Relaxed point defects in FeSi15H14 (P1)

Each is one defect in a periodic cell, named by the atoms that it adds and removes. Nearby atoms may have rearranged, and its site needn't be the most stable one. Unless it was free, the lattice is the bulk crystal's, which may come from another functional.

Mn in place of one Fe atom (Fe2H42MnSi45, charge +1), loosely relaxed in r2SCAN:
90
Lattice="5.5218 -2.2636 -8.46 7.8926 6.783 0.2142 7.0437 -4.7111 8.6825" pbc="T T T"
H 12.03 3.843 -7.276
H 13.849 3.909 -7.006
H 8.391 0.518 -6.788
Si 12.066 1.264 -6.514
H 8.501 1.975 -5.531
Si 7.887 -3.604 -5.428
H 7.786 0.228 -4.777
Si 11.345 2.735 -4.818
Si 11.282 -2.077 -4.474
Si 4.58 -2.014 -4.467
Si 6.776 -2.422 -3.707
Si 7.882 -0.377 -3.422
Si 14.653 -0.49 -3.325
Si 3.294 -0.603 -2.996
Si 10.175 -0.653 -2.895
Si 11.368 1.387 -2.893
Si 6.652 1.039 -1.996
H 9.416 -4.764 -1.894
Si 13.507 1.015 -1.887
H 10.652 2.271 -1.948
Si 7.592 3.177 -1.789
Si 13.272 -3.712 -1.713
Si 14.383 3.161 -1.498
H 8.938 2.938 -1.211
H 7.801 -3.832 -1.035
H 9.603 -2.907 -0.923
Si 3.311 -1.516 -0.802
Si 16.97 -1.847 -0.655
Si 10.279 -1.599 -0.722
H 6.965 -1.339 -0.658
H 5.696 0.574 -0.715
H 10.498 3.974 -0.75
H 18.985 0.119 -0.609
H 1.013 0.326 -0.605
H 12.649 0.476 -0.625
H 13.929 -1.414 -0.486
H 8.074 0.385 -0.528
H 7.826 5.543 -0.453
H 3.77 1.953 -0.355
H 15.036 0.419 -0.278
H 10.728 1.966 -0.201
Si 6.541 4.55 -0.169
Si 12.457 -2.179 -0.056
Si 5.498 -2.103 -0.135
H 9.875 -4.507 0.118
Fe 6.8 -0.058 0.213
H 12.454 -5.315 0.369
Fe 13.736 -0.122 0.386
Mn 20.061 -0.031 0.541
Si 9.081 -0.404 0.949
Si 2.104 -0.308 0.877
Si 17.872 0.909 0.893
H 7.064 1.323 0.857
H 5.565 -0.491 1.016
Si 15.968 -0.533 1.018
H 13.945 1.279 1.029
Si 3.482 1.595 1.049
H 12.409 -0.477 1.052
Si 10.412 1.529 1.175
H 7.448 -0.841 1.366
H 14.249 -0.85 1.605
H 9.774 2.682 1.843
Si 5.673 1.279 1.883
Si 12.581 1.256 2.031
Si 12.443 -3.201 2.072
Si 13.384 3.526 2.132
Si 11.835 -5.488 2.206
H 10.173 -5.292 2.206
H 6.951 -3.419 2.172
H 7.994 3.304 2.171
H 13.879 -3.262 2.427
H 8.654 -2.761 2.97
Si 9.285 -1.424 3.102
H 9.527 4.157 3.195
Si 16.192 -1.407 3.264
Si 4.595 -1.867 3.601
H 8.031 -4.419 3.715
Si 11.487 -1.901 3.749
H 9.076 2.422 3.803
Si 12.646 0.13 4.111
Si 7.987 -0.251 4.728
Si 14.86 -0.282 4.895
Si 15.948 1.762 5.288
Si 11.564 -3.293 5.655
Si 11.417 1.452 5.665
Si 12.531 3.535 5.73
Si 6.795 -3.589 6.496
H 10.84 -2.429 6.609
H 9.102 -1.794 7.258
H 10.66 -0.82 7.638

Mn in place of one Fe atom (Fe2H42MnSi45, charge -1), loosely relaxed in r2SCAN:
90
Lattice="5.5218 -2.2636 -8.46 7.8926 6.783 0.2142 7.0437 -4.7111 8.6825" pbc="T T T"
Mn 5.547 -2.269 -8.401
H 12.154 4.085 -7.402
H 13.998 3.613 -7.04
H 8.467 0.463 -6.765
Si 12.096 1.32 -6.521
Si 8.002 -3.602 -5.465
H 8.371 1.924 -5.42
H 7.801 0.202 -4.78
Si 11.287 2.714 -4.815
Si 4.516 -1.995 -4.627
Si 11.358 -2.067 -4.486
Si 6.722 -2.441 -3.828
Si 7.859 -0.416 -3.433
Si 14.676 -0.471 -3.297
Si 3.34 -0.643 -3.027
Si 10.163 -0.714 -2.907
Si 11.341 1.342 -2.898
H 9.541 -4.665 -2.003
Si 6.668 1.05 -2.011
Si 13.477 0.978 -1.854
H 10.601 2.195 -1.942
Si 13.306 -3.733 -1.692
Si 7.553 3.214 -1.741
Si 14.383 3.136 -1.601
H 7.858 -3.905 -1.295
H 8.924 2.96 -1.226
H 9.552 -2.931 -0.876
Si 3.44 -1.551 -0.823
H 10.638 3.931 -0.777
Si 10.266 -1.641 -0.716
H 5.752 0.518 -0.748
Si 17.07 -1.722 -0.567
H 7.069 -1.37 -0.634
H 12.538 0.452 -0.593
H 8.199 5.497 -0.617
H 11.44 -6.248 -0.548
H 13.86 -1.427 -0.503
H 8.114 0.4 -0.529
H 14.927 0.316 -0.384
H 3.904 2.013 -0.325
H 9.584 -4.901 -0.237
Si 5.607 -2.146 -0.173
H 10.695 1.946 -0.185
Si 6.693 4.754 -0.117
Si 12.427 -2.233 -0.04
Fe 6.859 -0.078 0.216
Fe 13.655 -0.133 0.353
Si 2.226 -0.343 0.83
H 7.098 1.324 0.837
H 12.917 -5.57 0.894
H 5.592 -0.477 0.978
Si 9.102 -0.438 0.97
H 13.905 1.271 0.956
Si 3.589 1.565 1.048
H 12.412 -0.572 1.131
Si 15.921 -0.502 1.116
Si 10.405 1.502 1.194
H 7.456 -0.823 1.411
Si 17.216 1.444 1.363
H 14.285 -0.877 1.541
H 8.588 -4.22 1.769
H 9.706 2.627 1.844
Si 11.522 -5.629 1.93
Si 5.757 1.323 1.888
Si 12.321 -3.354 2.033
Si 12.578 1.249 2.031
Si 13.4 3.519 2.116
H 6.941 -3.443 2.241
H 8.01 3.422 2.28
H 13.762 -3.518 2.351
H 8.609 -2.719 3.103
Si 9.305 -1.413 3.154
H 9.683 4.134 3.164
Si 16.11 -1.481 3.301
Si 4.686 -1.865 3.602
H 8.069 -4.466 3.732
Si 11.516 -1.945 3.72
H 9.084 2.428 3.826
Si 12.642 0.126 4.13
Si 8.025 -0.235 4.775
Si 14.853 -0.289 4.927
Si 15.984 1.734 5.31
Si 11.575 -3.307 5.644
Si 11.453 1.498 5.712
Si 12.666 3.529 5.725
Si 6.898 -3.644 6.589
H 10.851 -2.438 6.596
H 9.154 -1.696 7.298
H 10.791 -0.722 7.723
H 8.324 -4.206 7.951

Mn in place of one Fe atom (Fe2H42MnSi45, atomic moments summing to 1 μB), loosely relaxed in r2SCAN:
90
Lattice="5.5218 -2.2636 -8.46 7.8926 6.783 0.2142 7.0437 -4.7111 8.6825" pbc="T T T"
Mn 5.532 -2.272 -8.382
H 6.156 -2.678 -7
H 8.392 0.394 -6.751
Si 12.108 1.309 -6.485
Si 8.002 -3.634 -5.459
H 8.379 1.92 -5.446
H 7.808 0.213 -4.78
Si 11.29 2.712 -4.793
Si 4.515 -1.995 -4.628
Si 11.342 -2.078 -4.482
Si 6.72 -2.444 -3.841
Si 7.863 -0.424 -3.443
Si 14.685 -0.469 -3.287
Si 3.35 -0.645 -3.038
Si 10.16 -0.715 -2.899
Si 11.344 1.33 -2.886
H 9.559 -4.637 -2.005
Si 6.671 1.027 -2.008
Si 13.485 0.979 -1.851
H 10.609 2.188 -1.932
Si 13.327 -3.703 -1.681
Si 7.572 3.18 -1.745
Si 14.398 3.132 -1.611
H 7.876 -3.896 -1.31
H 8.937 2.946 -1.21
H 9.565 -2.944 -0.863
Si 3.459 -1.591 -0.868
H 10.659 3.893 -0.828
Si 10.266 -1.646 -0.713
H 1.298 0.423 -0.709
H 5.738 0.509 -0.746
H 11.488 -6.248 -0.645
Si 17.063 -1.698 -0.56
H 7.07 -1.37 -0.64
H 12.549 0.463 -0.586
H 8.117 5.486 -0.642
H 13.871 -1.424 -0.504
H 8.112 0.387 -0.529
H 14.92 0.33 -0.386
H 9.607 -4.918 -0.26
H 3.855 2.003 -0.337
Si 5.621 -2.159 -0.184
H 10.693 1.939 -0.181
Si 6.656 4.661 -0.115
Si 12.428 -2.22 -0.032
Fe 6.849 -0.08 0.211
Fe 13.661 -0.141 0.359
Si 2.311 -0.394 0.821
H 7.091 1.326 0.818
H 12.798 -5.521 0.858
H 5.596 -0.502 0.982
Si 9.101 -0.445 0.97
H 13.913 1.257 0.979
Si 3.588 1.554 1.044
H 12.412 -0.561 1.139
Si 15.91 -0.492 1.127
H 19.143 -0.618 1.232
Si 10.4 1.497 1.197
Si 17.189 1.459 1.341
H 7.461 -0.821 1.405
H 14.277 -0.9 1.541
H 8.592 -4.182 1.739
Si 5.758 1.307 1.881
H 9.709 2.624 1.852
Si 11.455 -5.584 1.974
Si 12.326 -3.335 2.043
Si 12.573 1.246 2.034
Si 13.404 3.51 2.101
H 6.943 -3.444 2.23
H 8.02 3.39 2.305
H 13.762 -3.521 2.371
H 8.604 -2.729 3.111
Si 9.301 -1.423 3.152
H 9.687 4.103 3.168
Si 16.115 -1.485 3.299
Si 4.693 -1.882 3.581
H 8.043 -4.467 3.734
Si 11.52 -1.938 3.736
H 9.115 2.425 3.833
Si 12.639 0.124 4.128
Si 8.032 -0.232 4.768
Si 14.843 -0.307 4.931
Si 15.993 1.716 5.303
Si 11.575 -3.308 5.649
Si 11.471 1.498 5.708
Si 12.649 3.545 5.71
Si 6.905 -3.591 6.492
H 10.853 -2.442 6.606
H 9.173 -1.69 7.299
H 10.822 -0.721 7.74
